Relaxed structures: Pnma SrZnO2(001) on P42/mnm SnO2(101)

3 cells of SrZnO2(001) on 2 of SnO2(101), with [100] along [10-1]; the film is strained by −1.0% and −5.0% in the plane and +2.2% along its normal. The learned potential PET-MAD placed the film on the substrate, for up to three pairs of terminations. DFT then relaxed up to 6 Å on each side of the interface, with the rest of the substrate held and the rest of the film rigid, and the same atoms of each slab alone.

The interface (104 O, 28 Sn, 24 Sr and 24 Zn atoms), relaxed in r2SCAN+rVV10:
180
Lattice="0 5.7317 0 -9.5039 0 0 0 0 53.76" pbc="T T F"
O -8.627 0.989 6.581
O -3.876 0.989 6.581
O -8.009 3.851 6.58
O -3.257 3.851 6.58
Sn -7.309 2.227 7.453
Sn -2.557 2.227 7.453
Sn -9.322 5.092 7.454
Sn -4.57 5.092 7.454
O -6.218 0.513 8.152
O -1.466 0.513 8.152
O -5.663 3.379 8.154
O -0.911 3.379 8.154
O -8.049 2.027 9.335
O -3.297 2.027 9.335
O -8.584 4.892 9.336
O -3.832 4.892 9.336
Sn -7.097 0.357 10.061
Sn -2.345 0.357 10.061
Sn -4.784 3.222 10.061
Sn -0.032 3.222 10.061
O -5.679 1.568 10.882
O -0.927 1.568 10.882
O -6.204 4.433 10.88
O -1.452 4.433 10.88
O -8.052 0.232 11.909
O -3.3 0.232 11.909
O -8.58 3.098 11.909
O -3.828 3.098 11.909
Sn -4.752 1.436 12.721
Sn 0 1.436 12.721
Sn -7.128 4.302 12.721
Sn -2.376 4.302 12.721
O -6.204 2.64 13.533
O -1.452 2.64 13.533
O -5.676 5.506 13.533
O -0.923 5.506 13.533
O -8.58 1.306 14.566
O -3.828 1.306 14.566
O -8.052 4.172 14.566
O -3.3 4.172 14.566
Sn -7.128 2.51 15.378
Sn -2.376 2.51 15.378
Sn -4.752 5.376 15.378
Sn 0 5.376 15.378
O -6.204 0.848 16.19
O -1.452 0.848 16.19
O -5.676 3.714 16.19
O -0.923 3.714 16.19
O -8.052 2.38 17.223
O -3.3 2.38 17.223
O -8.58 5.246 17.223
O -3.828 5.246 17.223
Sn -7.128 0.718 18.035
Sn -2.376 0.718 18.035
Sn -4.752 3.584 18.035
Sn 0 3.584 18.035
O -5.676 1.922 18.847
O -0.923 1.922 18.847
O -6.204 4.788 18.847
O -1.452 4.788 18.847
O -8.095 0.592 19.849
O -3.778 3.414 19.838
O -3.309 0.554 19.864
O -8.578 3.438 19.871
Sn -4.699 1.777 20.679
Sn -0.029 1.797 20.701
Sn -2.393 4.65 20.708
Sn -7.17 4.701 20.656
O -6.095 3.096 21.414
O -5.783 0.21 21.542
O -0.965 0.155 21.537
O -1.431 3.028 21.549
O -8.492 1.596 22.477
O -3.828 1.602 22.53
O -8.129 4.425 22.471
O -3.44 4.463 22.47
Sn -7.008 2.818 23.139
Sn -2.381 2.855 23.383
Sn -4.843 5.68 23.369
Sn -0.01 5.681 23.366
O -6.393 1.3 24.241
O -1.028 1.487 24.274
O -5.999 4.157 24.326
O -1.209 4.313 24.268
O -3.468 2.966 25.016
O -3.936 0.175 25.109
O -8.544 5.273 25.193
Zn -6.88 4.741 26.014
Zn -0.572 4.514 26.115
Sr -8.519 1.725 26.151
Zn -3.677 4.447 26.211
Sr -5.231 1.844 26.272
Sr -2.226 1.523 26.389
O -6.948 3.275 27.372
O -0.584 3.154 27.458
O -0.541 0.245 27.648
O -6.875 0.353 27.551
O -3.746 3.235 27.715
O -3.717 0.267 27.847
Zn -0.565 1.725 28.939
Zn -6.894 1.806 28.863
Sr -8.469 4.578 28.929
Sr -2.135 4.543 29.03
Sr -5.337 4.615 28.986
Zn -3.743 1.743 29.055
O -8.472 2.124 29.959
O -5.372 2.116 30.037
O -2.111 2.093 30.064
O -6.901 4.88 30.924
O -3.733 4.88 30.924
O -0.565 4.88 30.924
Sr -6.901 2.416 31.976
Sr -3.733 2.416 31.976
Sr -0.565 2.416 31.976
Zn -8.485 5.223 32.003
Zn -5.317 5.223 32.003
Zn -2.149 5.223 32.003
O -8.484 0.942 33.282
O -5.316 0.942 33.282
O -2.148 0.942 33.282
O -8.485 3.809 33.455
O -5.317 3.809 33.455
O -2.149 3.809 33.455
Zn -8.485 2.357 34.734
Zn -5.317 2.357 34.734
Zn -2.149 2.357 34.734
Sr -6.901 5.282 34.762
Sr -3.733 5.282 34.762
Sr -0.565 5.282 34.762
O -6.901 2.015 35.813
O -3.733 2.015 35.813
O -0.565 2.015 35.813
O -8.485 4.998 36.706
O -5.317 4.998 36.706
O -2.149 4.998 36.706
Sr -8.484 1.732 37.757
Sr -5.316 1.732 37.757
Sr -2.148 1.732 37.757
Zn -6.901 4.657 37.784
Zn -3.733 4.657 37.784
Zn -0.565 4.657 37.784
O -6.901 3.205 39.063
O -3.733 3.205 39.063
O -0.565 3.205 39.063
O -6.9 0.339 39.236
O -3.732 0.339 39.236
O -0.565 0.339 39.236
Zn -6.901 1.791 40.516
Zn -3.733 1.791 40.516
Zn -0.565 1.791 40.516
Sr -8.485 4.598 40.543
Sr -5.316 4.598 40.543
Sr -2.148 4.598 40.543
O -8.485 2.133 41.594
O -5.317 2.133 41.594
O -2.149 2.133 41.594
O -6.9 4.909 42.456
O -3.732 4.909 42.456
O -0.564 4.909 42.456
Zn -8.484 5.339 43.49
Zn -5.316 5.339 43.49
Zn -2.148 5.339 43.49
Sr -6.901 2.55 43.566
Sr -3.733 2.55 43.566
Sr -0.565 2.55 43.566
O -8.486 1.049 44.744
O -5.318 1.049 44.744
O -2.151 1.049 44.744
O -8.486 3.992 45.057
O -5.318 3.992 45.057
O -2.15 3.992 45.057
Sr -6.901 5.542 46.174
Sr -3.733 5.542 46.174
Sr -0.565 5.542 46.174
Zn -8.484 2.546 46.382
Zn -5.316 2.546 46.382
Zn -2.148 2.546 46.382
O -6.901 2.016 47.186
O -3.733 2.016 47.186
O -0.565 2.016 47.186

The strained slab of Pnma SrZnO2(001) alone (48 O, 24 Sr and 24 Zn atoms), relaxed in r2SCAN+rVV10:
96
Lattice="0 5.7317 0 -9.5039 0 0 0 0 35.84" pbc="T T F"
O -8.489 5.049 6.993
O -5.321 5.049 6.993
O -2.154 5.049 6.993
Zn -6.905 4.504 7.799
Zn -3.737 4.504 7.799
Zn -0.57 4.504 7.799
Sr -8.489 1.507 8.001
Sr -5.322 1.507 8.001
Sr -2.154 1.507 8.001
O -6.906 3.05 9.117
O -3.738 3.05 9.117
O -0.57 3.05 9.117
O -6.905 0.263 9.433
O -3.737 0.263 9.433
O -0.57 0.263 9.433
Sr -8.489 4.493 10.619
Sr -5.322 4.493 10.619
Sr -2.154 4.493 10.619
Zn -6.905 1.702 10.693
Zn -3.737 1.702 10.693
Zn -0.569 1.702 10.693
O -8.489 2.147 11.72
O -5.321 2.147 11.72
O -2.153 2.147 11.72
O -6.906 4.911 12.585
O -3.738 4.911 12.585
O -0.57 4.911 12.585
Sr -6.905 2.447 13.636
Sr -3.737 2.447 13.636
Sr -0.569 2.447 13.636
Zn -8.489 5.253 13.664
Zn -5.322 5.253 13.664
Zn -2.154 5.253 13.664
O -8.489 0.973 14.943
O -5.321 0.973 14.943
O -2.153 0.973 14.943
O -8.489 3.84 15.116
O -5.321 3.84 15.116
O -2.153 3.84 15.116
Zn -8.489 2.387 16.395
Zn -5.321 2.387 16.395
Zn -2.153 2.387 16.395
Sr -6.905 5.313 16.423
Sr -3.737 5.313 16.423
Sr -0.569 5.313 16.423
O -6.906 2.046 17.474
O -3.738 2.046 17.474
O -0.57 2.046 17.474
O -8.489 5.029 18.366
O -5.322 5.029 18.366
O -2.154 5.029 18.366
Sr -8.489 1.763 19.418
Sr -5.321 1.763 19.418
Sr -2.153 1.763 19.418
Zn -6.905 4.688 19.445
Zn -3.737 4.688 19.445
Zn -0.57 4.688 19.445
O -6.905 3.236 20.724
O -3.737 3.236 20.724
O -0.57 3.236 20.724
O -6.905 0.37 20.897
O -3.737 0.37 20.897
O -0.569 0.37 20.897
Zn -6.905 1.822 22.176
Zn -3.737 1.822 22.176
Zn -0.57 1.822 22.176
Sr -8.489 4.629 22.204
Sr -5.321 4.629 22.204
Sr -2.153 4.629 22.204
O -8.489 2.164 23.255
O -5.322 2.164 23.255
O -2.154 2.164 23.255
O -6.904 4.941 24.117
O -3.736 4.941 24.117
O -0.568 4.941 24.117
Sr -6.905 2.581 25.226
Sr -3.737 2.581 25.226
Sr -0.569 2.581 25.226
Zn -8.489 5.37 25.15
Zn -5.32 5.37 25.15
Zn -2.152 5.37 25.15
O -8.491 1.08 26.404
O -5.323 1.08 26.404
O -2.155 1.08 26.404
O -8.491 4.023 26.718
O -5.323 4.023 26.718
O -2.155 4.023 26.718
Sr -6.905 5.573 27.835
Sr -3.737 5.573 27.835
Sr -0.57 5.573 27.835
Zn -8.489 2.577 28.042
Zn -5.321 2.577 28.042
Zn -2.153 2.577 28.042
O -6.905 2.047 28.846
O -3.737 2.047 28.846
O -0.57 2.047 28.846
